Relaxed structures: Fd-3m YNi2(110) on Pm-3m SrTiO3(110)

2 cells of YNi2(110) on 3 of SrTiO3(110), with [001] along [1-11]; the film is strained by −4.8% and −4.8% in the plane and +4.6% along its normal. The learned potential PET-MAD placed the film on the substrate, for up to three pairs of terminations. DFT then relaxed up to 6 Å on each side of the interface, with the rest of the substrate held and the rest of the film rigid, and the same atoms of each slab alone.

The interface (40 Ni, 63 O, 21 Sr, 21 Ti and 20 Y atoms), relaxed in r2SCAN+rVV10:
165
Lattice="3.902 5.5182 0 -7.804 5.5182 0 0 0 46.08" pbc="T T F"
O -5.85 4.438 7.054
O -1.948 4.438 7.054
O 1.954 4.438 7.054
O 0.002 2.602 7.959
O -3.9 8.12 7.959
O 0.002 8.12 7.959
Sr 0.002 0.075 8.136
Ti -1.95 3.034 8.082
Ti 1.952 3.034 8.082
Sr -3.901 5.593 8.136
Sr 0.001 5.593 8.136
Ti -1.95 8.552 8.082
O -5.852 6.721 9.372
O -1.95 6.721 9.372
O 1.952 6.721 9.372
O -1.952 3.964 9.632
O 1.951 3.964 9.632
O -1.952 9.482 9.632
Sr -3.901 2.793 10.906
Sr 0.001 2.793 10.906
O -3.902 5.501 10.867
O 0 5.502 10.867
Ti -5.851 5.583 10.86
Ti -1.949 5.583 10.86
Ti 1.953 5.583 10.86
Sr -3.901 8.312 10.906
O -3.902 11.02 10.867
O -1.951 1.38 12.252
O -5.853 4.139 12.252
O -1.951 4.139 12.252
O 1.951 4.139 12.252
O -5.853 6.898 12.252
O -1.951 6.898 12.252
Sr 0 0 13.632
O -3.902 2.759 13.632
Ti -1.951 2.759 13.632
O 0 2.759 13.632
Ti 1.951 2.759 13.632
Sr -3.902 5.518 13.632
Sr 0 5.518 13.632
O -3.902 8.277 13.632
Ti -1.951 8.277 13.632
O -1.951 1.38 15.011
O -5.853 4.139 15.011
O -1.951 4.139 15.011
O 1.951 4.139 15.011
O -5.853 6.898 15.011
O -1.951 6.898 15.011
O 0 0 16.391
Sr -3.902 2.759 16.391
Sr 0 2.759 16.391
Ti -5.853 5.518 16.391
O -3.902 5.518 16.391
Ti -1.951 5.518 16.391
O 0 5.518 16.391
Ti 1.951 5.518 16.391
Sr -3.902 8.277 16.391
O -1.951 1.38 17.771
O -5.853 4.139 17.771
O -1.951 4.139 17.771
O 1.951 4.139 17.771
O -5.853 6.898 17.771
O -1.951 6.898 17.771
Sr 0 0 19.15
O -3.902 2.759 19.15
Ti -1.951 2.759 19.15
O 0 2.759 19.15
Ti 1.951 2.759 19.15
Sr -3.902 5.518 19.15
Sr 0 5.518 19.15
O -3.902 8.277 19.15
Ti -1.951 8.277 19.15
O -1.954 4.179 20.51
O -1.919 1.433 20.609
O -5.843 4.135 20.589
O 1.944 4.149 20.578
O -5.841 6.907 20.588
O -1.988 6.936 20.596
Sr -3.889 8.252 21.82
Sr -3.857 2.771 21.858
Sr -0.023 2.766 21.883
Ti -5.87 5.526 21.883
Ti -1.951 5.469 21.89
Ti 1.977 5.546 21.877
O 0.025 5.606 21.898
O -3.907 11.003 21.913
O -3.919 5.494 21.998
O -1.837 4.092 23.218
O 1.909 4.121 23.384
O -5.95 6.887 23.377
O -1.946 6.85 23.435
O -2.073 9.668 23.441
O -1.832 1.381 23.491
Sr 0.029 5.66 24.348
Sr -3.843 5.413 24.537
Sr 3.789 5.42 24.536
O -3.903 2.814 24.648
Ti -5.824 8.236 24.645
Ti -1.91 8.286 24.633
Ti -1.946 2.813 24.895
O -3.927 7.963 24.875
O 0.109 2.816 25.115
O -1.735 4.613 25.787
O 2.337 4.056 26.325
O -2.01 8.669 26.505
Ni 0.693 1.548 26.555
Y 0.181 4.186 27.049
Ni -1.966 1.923 27.21
Ni -6.056 4.925 27.203
Ni -2.209 5.661 27.246
Y -4.051 7.887 27.205
Y -0.657 7.87 28.091
Y 3.06 5.287 28.24
Ni -2.249 3.843 28.627
Ni -4.12 5.339 28.552
Ni -6.11 6.737 28.609
Ni -0.229 2.45 28.746
Ni -2.124 6.113 29.633
Ni -6.088 4.593 29.702
Ni -2.208 1.796 29.795
Ni 1.81 3.324 29.803
Y -0.562 4.195 30.77
Y -4.417 6.915 30.79
Y -3.646 3.943 30.976
Ni -2.093 8.15 31.028
Y 0.315 1.194 31.07
Ni 1.802 5.381 31.103
Ni -0.191 6.783 31.08
Ni -4.068 9.545 31.062
Ni -6.011 4.687 32.343
Ni -2.148 6.043 32.324
Ni -2.131 1.945 32.358
Ni 1.773 3.296 32.368
Ni -0.184 2.598 33.642
Ni -2.131 3.98 33.642
Y 0.282 5.328 33.642
Ni -4.086 5.358 33.642
Y 3.251 5.389 33.642
Ni -6.033 6.739 33.642
Y -3.62 8.087 33.642
Y -0.651 8.148 33.642
Ni -2.138 1.906 34.928
Ni 1.77 3.294 34.926
Ni -6.04 4.665 34.928
Ni -2.132 6.053 34.926
Y 0.259 1.158 36.232
Y -3.643 3.917 36.232
Y -0.628 4.043 36.233
Y -4.53 6.802 36.233
Ni 1.766 5.36 36.293
Ni -0.185 6.741 36.296
Ni -2.136 8.119 36.293
Ni -4.087 9.5 36.296
Ni -2.218 1.791 37.637
Ni 1.851 3.411 37.641
Ni -6.12 4.55 37.637
Ni -2.051 6.17 37.641
Ni -0.185 2.598 38.585
Ni -2.136 3.98 38.58
Ni -4.087 5.357 38.585
Ni -6.038 6.739 38.58
Y 0.146 5.134 39.118
Y 3.391 5.581 39.118
Y -3.756 7.893 39.118
Y -0.511 8.34 39.118

The strained slab of Fd-3m YNi2(110) alone (40 Ni and 20 Y atoms), relaxed in r2SCAN+rVV10:
60
Lattice="3.902 5.5182 0 -7.804 5.5182 0 0 0 25.6" pbc="T T F"
Ni 0.264 1.153 6.546
Y -0.024 4.553 6.758
Y -4.211 7.63 6.864
Ni -1.987 1.711 7.242
Ni -6.319 4.701 7.277
Ni -2.223 5.941 7.255
Y -0.75 7.967 8.06
Ni -2.204 3.877 8.332
Ni -4.177 5.256 8.341
Ni -0.136 2.584 8.384
Ni -6.083 6.758 8.391
Y 3.034 5.161 8.461
Ni -2.137 6.077 9.586
Ni -2.139 1.886 9.67
Ni 1.77 3.279 9.723
Ni -6.084 4.649 9.671
Y -0.54 4.236 10.56
Y -4.404 6.928 10.599
Y -3.607 3.971 10.849
Ni -0.163 6.819 10.948
Ni -2.083 8.166 10.949
Y 0.331 1.28 10.977
Ni 1.814 5.417 11.04
Ni -4.058 9.562 11.035
Ni -2.102 1.984 12.226
Ni -5.988 4.729 12.224
Ni -2.128 6.064 12.207
Ni 1.777 3.312 12.253
Ni -0.176 2.615 13.525
Ni -2.123 3.997 13.525
Y 0.29 5.345 13.525
Ni -4.078 5.374 13.525
Y 3.259 5.406 13.525
Ni -6.025 6.756 13.525
Y -3.612 8.104 13.525
Y -0.643 8.165 13.525
Ni -2.13 1.923 14.811
Ni 1.778 3.311 14.809
Ni -6.032 4.682 14.811
Ni -2.124 6.07 14.809
Y 0.267 1.175 16.115
Y -3.635 3.934 16.115
Y -0.62 4.06 16.116
Y -4.522 6.819 16.116
Ni 1.774 5.377 16.177
Ni -0.177 6.758 16.179
Ni -2.128 8.136 16.177
Ni -4.079 9.517 16.179
Ni -2.21 1.808 17.52
Ni 1.859 3.428 17.524
Ni -6.112 4.567 17.52
Ni -2.043 6.187 17.524
Ni -0.177 2.615 18.468
Ni -2.128 3.997 18.463
Ni -4.079 5.374 18.468
Ni -6.03 6.756 18.463
Y 0.155 5.151 19.001
Y 3.399 5.598 19.001
Y -3.747 7.91 19.001
Y -0.503 8.357 19.001

The interface (40 Ni, 63 O, 21 Sr, 21 Ti and 20 Y atoms), relaxed in r2SCAN+rVV10:
165
Lattice="3.902 5.5182 0 -7.804 5.5182 0 0 0 46.08" pbc="T T F"
O -5.85 4.438 6.857
O -1.948 4.438 6.857
O 1.954 4.438 6.857
O 0.002 2.602 7.763
O -3.9 8.12 7.763
O 0.002 8.12 7.763
Sr 0.002 0.075 7.939
Ti -1.95 3.034 7.886
Ti 1.952 3.034 7.886
Sr -3.901 5.593 7.939
Sr 0.001 5.593 7.939
Ti -1.95 8.552 7.886
O -5.852 6.721 9.176
O -1.95 6.721 9.176
O 1.952 6.721 9.176
O -1.952 3.964 9.436
O 1.951 3.964 9.436
O -1.952 9.482 9.436
Sr -3.901 2.793 10.709
Sr 0.001 2.793 10.709
O -3.902 5.501 10.671
O 0 5.502 10.671
Ti -5.851 5.583 10.663
Ti -1.949 5.583 10.663
Ti 1.953 5.583 10.663
Sr -3.901 8.312 10.709
O -3.902 11.02 10.671
O -1.951 1.38 12.056
O -5.853 4.139 12.056
O -1.951 4.139 12.056
O 1.951 4.139 12.056
O -5.853 6.898 12.056
O -1.951 6.898 12.056
Sr 0 0 13.435
O -3.902 2.759 13.435
Ti -1.951 2.759 13.435
O 0 2.759 13.435
Ti 1.951 2.759 13.435
Sr -3.902 5.518 13.435
Sr 0 5.518 13.435
O -3.902 8.277 13.435
Ti -1.951 8.277 13.435
O -1.951 1.38 14.815
O -5.853 4.139 14.815
O -1.951 4.139 14.815
O 1.951 4.139 14.815
O -5.853 6.898 14.815
O -1.951 6.898 14.815
O 0 0 16.195
Sr -3.902 2.759 16.195
Sr 0 2.759 16.195
Ti -5.853 5.518 16.195
O -3.902 5.518 16.195
Ti -1.951 5.518 16.195
O 0 5.518 16.195
Ti 1.951 5.518 16.195
Sr -3.902 8.277 16.195
O -1.951 1.38 17.574
O -5.853 4.139 17.574
O -1.951 4.139 17.574
O 1.951 4.139 17.574
O -5.853 6.898 17.574
O -1.951 6.898 17.574
Sr 0 0 18.954
O -3.902 2.759 18.954
Ti -1.951 2.759 18.954
O 0 2.759 18.954
Ti 1.951 2.759 18.954
Sr -3.902 5.518 18.954
Sr 0 5.518 18.954
O -3.902 8.277 18.954
Ti -1.951 8.277 18.954
O -1.969 4.158 20.341
O 1.981 4.163 20.344
O -1.946 1.425 20.405
O -5.84 6.92 20.408
O -1.972 6.932 20.408
O -1.971 9.648 20.425
Ti -1.959 5.497 21.646
Sr 0.013 8.263 21.629
Sr 0.012 2.734 21.698
Ti -5.86 5.539 21.725
O -0.012 5.51 21.689
Ti 1.954 5.501 21.693
Sr -3.937 8.291 21.658
O 0.001 0.065 21.8
O -3.899 5.474 21.769
O -1.921 4.111 23.104
O 1.976 4.096 23.087
O -5.726 6.886 23.204
O 1.823 6.858 23.218
O -5.92 4.231 23.311
O -1.974 6.836 23.275
Sr -0.005 5.392 24.233
Sr -3.859 5.518 24.336
Ti -2.059 2.783 24.413
Sr 3.827 5.463 24.44
Ti -1.915 8.269 24.438
O -0.046 2.541 24.465
O -3.927 2.881 24.542
Ti -5.815 8.258 24.516
O -3.871 8.331 24.746
O 1.638 4.259 25.767
O -1.577 4.265 25.911
O -5.905 7.152 26.125
Y -0.22 2.657 26.727
Ni 1.435 5.957 26.699
Ni -2.789 8.198 26.678
Y -1.422 5.777 27.569
Y 2.506 3.635 27.713
Y -4.763 6.124 27.704
Ni -2.901 2.192 28.035
Ni -0.986 8.882 27.98
Ni -2.984 10.258 28.14
Ni -0.881 0.708 28.317
Ni -2.97 8.104 29.129
Ni 0.93 5.521 29.174
Ni -3.024 4.232 29.298
Ni -6.735 6.935 29.35
Y -1.354 2.335 30.337
Y -0.524 7.494 30.43
Ni 1.034 3.531 30.506
Ni -0.97 4.896 30.525
Ni -4.835 7.62 30.535
Y -5.33 4.845 30.553
Y 3.376 4.833 30.617
Ni -2.943 6.228 30.557
Ni 1.002 1.446 31.879
Ni -2.915 4.166 31.878
Ni 0.984 5.582 31.86
Ni -2.91 8.295 31.867
Ni -0.967 0.722 33.17
Ni -2.917 2.106 33.17
Ni -4.868 3.481 33.17
Y -0.5 3.455 33.17
Y 2.469 3.515 33.17
Ni -6.819 4.865 33.17
Y -4.402 6.214 33.17
Y -1.433 6.274 33.17
Ni 1.001 5.579 34.439
Ni -2.901 8.338 34.439
Ni 0.98 1.41 34.46
Ni -2.922 4.169 34.46
Ni 1.01 3.497 35.725
Ni -0.965 4.893 35.724
Y 3.422 4.864 35.733
Ni -2.892 6.256 35.725
Y -0.48 7.623 35.733
Ni -4.867 7.652 35.724
Y -1.347 2.256 35.959
Y -5.249 5.016 35.959
Ni 0.951 5.509 36.961
Ni -2.951 8.268 36.961
Ni 1.021 1.47 37.158
Ni -2.881 4.229 37.158
Ni 2.906 6.155 38.225
Ni 0.91 7.567 38.228
Ni -0.996 8.914 38.225
Ni -2.992 10.326 38.228
Y 2.399 3.411 38.425
Y -1.503 6.17 38.425
Y -0.855 2.943 39.321
Ni 0.852 5.358 39.287
Y -4.757 5.703 39.321
Ni -3.05 8.117 39.287

The strained slab of Fd-3m YNi2(110) alone (40 Ni and 20 Y atoms), relaxed in r2SCAN+rVV10:
60
Lattice="3.902 5.5182 0 -7.804 5.5182 0 0 0 25.6" pbc="T T F"
Ni 0.859 5.367 6.606
Ni -3.043 8.126 6.606
Y -0.823 2.989 6.656
Y -4.723 5.753 6.667
Y 2.401 3.413 7.549
Y -1.498 6.169 7.549
Ni 2.903 6.16 7.703
Ni 0.926 7.557 7.704
Ni -0.999 8.918 7.704
Ni -2.977 10.315 7.705
Ni 1.015 1.445 8.745
Ni -2.888 4.205 8.746
Ni 0.956 5.502 8.956
Ni -2.947 8.26 8.955
Y -1.339 2.256 9.982
Y -5.243 5.012 9.986
Ni 1.017 3.483 10.203
Ni -0.968 4.886 10.203
Y 3.425 4.855 10.226
Ni -2.887 6.241 10.202
Ni -4.87 7.644 10.202
Y -0.476 7.614 10.226
Ni 0.979 1.396 11.482
Ni -2.923 4.155 11.482
Ni 0.994 5.555 11.495
Ni -2.909 8.313 11.494
Ni -0.973 0.699 12.797
Ni -2.923 2.083 12.797
Y -0.507 3.433 12.797
Ni -4.875 3.458 12.797
Y 2.463 3.493 12.797
Ni -6.825 4.842 12.797
Y -4.409 6.192 12.797
Y -1.439 6.252 12.797
Ni 0.974 1.387 14.087
Ni -2.928 4.146 14.087
Ni 0.995 5.556 14.067
Ni -2.907 8.315 14.067
Ni 1.003 3.474 15.353
Y 3.416 4.841 15.361
Ni -0.971 4.87 15.352
Ni -2.899 6.233 15.353
Ni -4.873 7.629 15.352
Y -0.486 7.6 15.361
Y -1.353 2.234 15.586
Y -5.255 4.993 15.586
Ni 0.945 5.486 16.589
Ni -2.957 8.245 16.589
Ni 1.015 1.447 16.786
Ni -2.887 4.206 16.786
Ni 2.9 6.132 17.853
Ni 0.904 7.544 17.856
Ni -1.002 8.891 17.853
Ni -2.998 10.303 17.856
Y 2.393 3.389 18.052
Y -1.509 6.148 18.052
Y -0.861 2.921 18.948
Ni 0.845 5.335 18.915
Y -4.763 5.68 18.948
Ni -3.057 8.095 18.915

The interface (40 Ni, 63 O, 21 Sr, 21 Ti and 20 Y atoms), relaxed in r2SCAN+rVV10:
165
Lattice="3.902 5.5182 0 -7.804 5.5182 0 0 0 46.08" pbc="T T F"
O -5.85 4.438 7.021
O -1.948 4.438 7.021
O 1.954 4.438 7.021
O 0.002 2.602 7.927
O -3.9 8.12 7.927
O 0.002 8.12 7.927
Ti -1.95 3.034 8.05
Ti 1.952 3.034 8.05
Ti -1.95 8.552 8.05
Sr 0.002 0.075 8.103
Sr -3.901 5.593 8.103
Sr 0.001 5.593 8.103
O -5.852 6.721 9.34
O -1.95 6.721 9.34
O 1.952 6.721 9.34
O -1.952 3.964 9.6
O 1.951 3.964 9.6
O -1.952 9.482 9.6
O -3.902 5.501 10.835
O 0 5.502 10.835
Ti -5.851 5.583 10.827
Ti -1.949 5.583 10.827
Ti 1.953 5.583 10.827
O -3.902 11.02 10.835
Sr -3.901 2.793 10.873
Sr 0.001 2.793 10.873
Sr -3.901 8.312 10.873
O -1.951 1.38 12.22
O -5.853 4.139 12.22
O -1.951 4.139 12.22
O 1.951 4.139 12.22
O -5.853 6.898 12.22
O -1.951 6.898 12.22
Sr 0 0 13.599
O -3.902 2.759 13.599
Ti -1.951 2.759 13.599
O 0 2.759 13.599
Ti 1.951 2.759 13.599
Sr -3.902 5.518 13.599
Sr 0 5.518 13.599
O -3.902 8.277 13.599
Ti -1.951 8.277 13.599
O -1.951 1.38 14.979
O -5.853 4.139 14.979
O -1.951 4.139 14.979
O 1.951 4.139 14.979
O -5.853 6.898 14.979
O -1.951 6.898 14.979
O 0 0 16.359
Sr -3.902 2.759 16.359
Sr 0 2.759 16.359
Ti -5.853 5.518 16.359
O -3.902 5.518 16.359
Ti -1.951 5.518 16.359
O 0 5.518 16.359
Ti 1.951 5.518 16.359
Sr -3.902 8.277 16.359
O -1.951 1.38 17.738
O -5.853 4.139 17.738
O -1.951 4.139 17.738
O 1.951 4.139 17.738
O -5.853 6.898 17.738
O -1.951 6.898 17.738
Sr 0 0 19.118
O -3.902 2.759 19.118
Ti -1.951 2.759 19.118
O 0 2.759 19.118
Ti 1.951 2.759 19.118
Sr -3.902 5.518 19.118
Sr 0 5.518 19.118
O -3.902 8.277 19.118
Ti -1.951 8.277 19.118
O -1.98 4.136 20.523
O -5.852 4.181 20.512
O 1.948 6.876 20.535
O 1.98 4.103 20.597
O -5.876 6.94 20.589
O -1.92 6.935 20.588
Sr -3.857 2.728 21.776
Sr -0.055 2.755 21.834
Ti -5.817 5.528 21.818
Sr -3.883 8.29 21.786
O -0.012 5.408 21.929
Ti -1.965 5.478 21.873
Ti 1.931 5.537 21.884
O -3.901 5.62 21.887
O -7.78 5.517 21.969
O -5.656 4.031 23.234
O -2.103 4.061 23.29
O 1.827 6.918 23.281
O -1.896 6.828 23.446
O 2.008 4.182 23.523
O -5.796 6.831 23.524
Sr 0.014 0.023 24.397
Sr -0.076 5.385 24.476
Sr -3.83 5.638 24.514
Ti -1.852 8.349 24.59
Ti 1.92 2.744 24.701
O 0 2.777 24.672
Ti -1.956 2.718 24.768
O -3.803 8.335 24.89
O -0.116 7.84 25.331
O -2.256 4.198 25.938
O -5.762 4.307 25.889
O 2.228 6.644 25.935
Y -3.489 9.01 27.164
Y -4.108 3.937 27.297
Y 0.629 6.53 27.462
Ni -5.698 7.859 27.534
Y -0.196 1.26 27.568
Ni -1.697 5.227 27.599
Ni 0.347 3.901 27.788
Ni -3.675 6.55 27.855
Ni 2.274 4.524 28.938
Ni -1.67 7.29 28.9
Ni -1.64 3.148 28.989
Ni -5.605 5.936 29.014
Y -3.187 5.139 30.207
Y -0.188 5.288 30.236
Ni 2.224 6.598 30.184
Ni 0.274 7.984 30.152
Y -4.039 8.053 30.217
Ni -1.679 9.357 30.15
Ni -3.628 10.75 30.211
Y 0.753 2.437 30.299
Ni -1.67 7.295 31.548
Ni -1.691 3.141 31.569
Ni 2.239 4.547 31.554
Ni -5.577 5.887 31.562
Y -0.189 1.109 32.866
Ni 0.278 3.837 32.866
Y -4.091 3.868 32.866
Ni -1.67 5.218 32.866
Ni -3.624 6.596 32.866
Y 0.744 6.566 32.866
Ni -5.572 7.977 32.866
Y -3.158 9.325 32.866
Ni -1.67 3.154 34.152
Ni 2.224 4.523 34.152
Ni -5.572 5.913 34.152
Ni -1.678 7.282 34.152
Y 0.716 2.388 35.491
Y -3.186 5.147 35.491
Y -0.162 5.287 35.491
Ni 2.228 6.598 35.455
Y -4.063 8.047 35.491
Ni 0.277 7.978 35.457
Ni -1.674 9.357 35.455
Ni -3.625 10.737 35.457
Ni -1.736 3.06 36.76
Ni 2.29 4.617 36.761
Ni -5.638 5.819 36.76
Ni -1.612 7.376 36.761
Ni 0.277 3.838 37.833
Ni -1.674 5.217 37.832
Ni -3.625 6.597 37.833
Ni -5.576 7.976 37.832
Y -0.113 1.217 38.492
Y -4.015 3.976 38.492
Y 0.668 6.459 38.492
Y -3.234 9.218 38.492
Ni -1.601 3.251 39.132
Ni 2.156 4.425 39.13
Ni -5.503 6.011 39.132
Ni -1.746 7.184 39.13

The strained slab of Fd-3m YNi2(110) alone (40 Ni and 20 Y atoms), relaxed in r2SCAN+rVV10:
60
Lattice="3.902 5.5182 0 -7.804 5.5182 0 0 0 25.6" pbc="T T F"
Y -0.034 1.267 6.913
Y -3.936 4.026 6.913
Y 0.629 6.344 6.912
Y -3.273 9.104 6.912
Ni 0.296 3.806 7.439
Ni -1.654 5.186 7.439
Ni -3.606 6.565 7.439
Ni -5.556 7.945 7.439
Ni -1.732 3.007 8.388
Ni 2.325 4.606 8.387
Ni -5.634 5.766 8.388
Ni -1.578 7.365 8.387
Ni 2.247 6.565 9.725
Ni 0.296 7.945 9.725
Ni -1.655 9.324 9.725
Ni -3.606 10.704 9.725
Y 0.736 2.359 9.791
Y -3.166 5.118 9.791
Y -0.143 5.254 9.79
Y -4.045 8.013 9.79
Ni -1.663 3.106 11.091
Ni 2.255 4.507 11.091
Ni -5.565 5.865 11.091
Ni -1.647 7.266 11.091
Y -0.171 1.077 12.406
Y -4.073 3.836 12.406
Ni 0.296 3.805 12.405
Ni -1.651 5.186 12.405
Y 0.762 6.534 12.405
Ni -3.606 6.564 12.405
Ni -5.553 7.946 12.405
Y -3.139 9.293 12.405
Ni -1.651 3.122 13.692
Ni 2.243 4.491 13.692
Ni -5.553 5.881 13.692
Ni -1.659 7.25 13.692
Y 0.735 2.357 15.031
Y -3.167 5.116 15.031
Y -0.143 5.256 15.031
Ni 2.247 6.566 14.994
Ni 0.295 7.946 14.996
Y -4.045 8.015 15.031
Ni -1.655 9.325 14.994
Ni -3.607 10.705 14.996
Ni -1.717 3.028 16.3
Ni 2.308 4.585 16.3
Ni -5.62 5.787 16.3
Ni -1.593 7.345 16.3
Ni 0.296 3.806 17.372
Ni -1.656 5.185 17.371
Ni -3.606 6.566 17.372
Ni -5.558 7.944 17.371
Y -0.094 1.185 18.032
Y -3.997 3.944 18.032
Y 0.687 6.427 18.031
Y -3.216 9.186 18.031
Ni -1.583 3.22 18.671
Ni 2.175 4.394 18.67
Ni -5.485 5.979 18.671
Ni -1.727 7.153 18.67
